Relaxed crystal structures

TaAsS2 (P-3m1), relaxed in r2SCAN:
{"group": "P-3m1", "cell": {"a": 3.384, "c": 17.515}, "sites": [["As", "2d", "2/3", "1/3", 0.0414], ["S", "2d", "1/3", "2/3", 0.231], ["Ta", "2c", 0, 0, 0.3191], ["S", "2d", "1/3", "2/3", 0.4068]]}

TiAsS2 (P-3m1), relaxed in r2SCAN:
{"group": "P-3m1", "cell": {"a": 3.466, "c": 16.679}, "sites": [["As", "2d", "2/3", "1/3", 0.0422], ["S", "2d", "1/3", "2/3", 0.239], ["Ti", "2c", 0, 0, 0.3224], ["S", "2d", "2/3", "1/3", 0.4054]]}

NbAsS2 (P-3m1), relaxed in r2SCAN:
{"group": "P-3m1", "cell": {"a": 3.396, "c": 17.35}, "sites": [["As", "2d", "2/3", "1/3", 0.0418], ["S", "2d", "1/3", "2/3", 0.2299], ["Nb", "2c", 0, 0, 0.319], ["S", "2d", "1/3", "2/3", 0.4078]]}

NbMoAs2S4 (P21/m), relaxed in r2SCAN:
{"group": "P2_1/m", "cell": {"a": 5.79, "b": 3.338, "c": 17.177, "beta": 90.02}, "sites": [["Nb", "2e", 0.2461, 0.25, 0.3188], ["Mo", "2e", 0.7539, 0.75, 0.3185], ["S", "2e", 0.5883, 0.25, 0.2312], ["S", "2e", 0.0791, 0.75, 0.2291], ["S", "2e", 0.5891, 0.25, 0.406], ["S", "2e", 0.079, 0.75, 0.408], ["As", "2e", 0.9168, 0.25, 0.0431], ["As", "2e", 0.4163, 0.75, 0.0429]]}

NbMoS4 (Pmmn), no spin, relaxed in r2SCAN:
{"group": "Pmmn", "origin": 2, "cell": {"a": 3.281, "b": 12.523, "c": 5.69}, "sites": [["Nb", "2a", 0.25, 0.25, 0.2452], ["Mo", "2b", 0.75, 0.25, 0.7535], ["S", "4e", 0.25, 0.1286, 0.5884], ["S", "4e", 0.75, 0.1259, 0.0789]]}

NbMoAs2S4 (P21/c), relaxed in r2SCAN:
{"group": "P2_1/a", "cell": {"a": 5.781, "b": 6.677, "c": 17.202, "beta": 90.04}, "sites": [["Nb", "4e", 0.2526, 0.1196, 0.3189], ["Mo", "4e", 0.2454, 0.6296, 0.3186], ["S", "4e", 0.5881, 0.1212, 0.2302], ["S", "4e", 0.5748, 0.6292, 0.2305], ["S", "4e", 0.5888, 0.1208, 0.4072], ["S", "4e", 0.5747, 0.6296, 0.4068], ["As", "4e", 0.917, 0.1252, 0.0431], ["As", "4e", 0.9162, 0.6248, 0.0431]]}

NbMoAs2S4 (P21/c), relaxed in PBEsol:
{"group": "P2_1/a", "cell": {"a": 5.7, "b": 6.579, "c": 15.934, "beta": 89.95}, "sites": [["Nb", "4e", 0.2511, 0.121, 0.3159], ["Mo", "4e", 0.2462, 0.6282, 0.3154], ["S", "4e", 0.5873, 0.1212, 0.2195], ["S", "4e", 0.5766, 0.6293, 0.2202], ["S", "4e", 0.5871, 0.1209, 0.4114], ["S", "4e", 0.5757, 0.6297, 0.4107], ["As", "4e", 0.917, 0.1254, 0.0485], ["As", "4e", 0.9154, 0.6246, 0.0484]]}

Nb3As2S2 (P63/mmc), relaxed in r2SCAN:
{"group": "P6_3/mmc", "cell": {"a": 3.386, "c": 26.222}, "sites": [["Nb", "2b", 0, 0, 0.25], ["As", "4f", "1/3", "2/3", 0.1839], ["Nb", "4e", 0, 0, 0.1155], ["S", "4f", "1/3", "2/3", 0.058]]}

TiMo2As2S2 (P63/mmc), relaxed in r2SCAN:
{"group": "P6_3/mmc", "cell": {"a": 3.277, "c": 26.642}, "sites": [["Ti", "2b", 0, 0, 0.25], ["As", "4f", "1/3", "2/3", 0.1837], ["Mo", "4e", 0, 0, 0.1201], ["S", "4f", "1/3", "2/3", 0.0635]]}

ScMo2As2S2 (P63/mmc), no spin, relaxed in r2SCAN:
{"group": "P6_3/mmc", "cell": {"a": 3.32, "c": 26.746}, "sites": [["Sc", "2b", 0, 0, 0.25], ["As", "4f", "1/3", "2/3", 0.1766], ["Mo", "4e", 0, 0, 0.1141], ["S", "4f", "1/3", "2/3", 0.0587]]}

NbMoAs2S4 (P-1), relaxed in r2SCAN:
{"group": "P-1", "cell": {"a": 6.488, "b": 11.816, "c": 18.407, "alpha": 83.96, "beta": 88.41, "gamma": 74.6}, "sites": [["Nb", "2i", 0.0643, 0.152, 0.3294], ["Nb", "2i", 0.5652, 0.1518, 0.3294], ["Nb", "2i", 0.3156, 0.652, 0.3288], ["Nb", "2i", 0.8151, 0.6524, 0.3287], ["Mo", "2i", 0.1868, 0.4057, 0.3285], ["Mo", "2i", 0.6876, 0.4058, 0.3284], ["Mo", "2i", 0.4388, 0.9052, 0.3296], ["Mo", "2i", 0.938, 0.9057, 0.3296], ["S", "2i", 0.9781, 0.336, 0.2451], ["S", "2i", 0.4782, 0.3361, 0.2453], ["S", "2i", 0.2289, 0.8372, 0.2459], ["S", "2i", 0.7291, 0.8372, 0.2457], ["S", "2i", 0.3565, 0.0816, 0.2443], ["S", "2i", 0.8564, 0.0818, 0.2441], ["S", "2i", 0.6065, 0.5826, 0.243], ["S", "2i", 0.1067, 0.5824, 0.243], ["S", "2i", 0.9778, 0.3097, 0.4121], ["S", "2i", 0.4778, 0.3097, 0.4119], ["S", "2i", 0.2293, 0.8085, 0.4126], ["S", "2i", 0.7295, 0.8084, 0.4127], ["S", "2i", 0.3564, 0.0542, 0.4145], ["S", "2i", 0.8563, 0.0542, 0.4146], ["S", "2i", 0.6067, 0.5541, 0.4136], ["S", "2i", 0.1066, 0.5541, 0.4136], ["As", "2i", 0.0667, 0.9725, 0.064], ["As", "2i", 0.317, 0.2233, 0.0644], ["As", "2i", 0.5662, 0.4734, 0.0642], ["As", "2i", 0.8149, 0.7236, 0.0638], ["As", "2i", 0.4347, 0.0056, 0.0641], ["As", "2i", 0.6845, 0.2562, 0.0651], ["As", "2i", 0.9324, 0.5067, 0.0641], ["As", "2i", 0.1833, 0.7552, 0.0631]]}
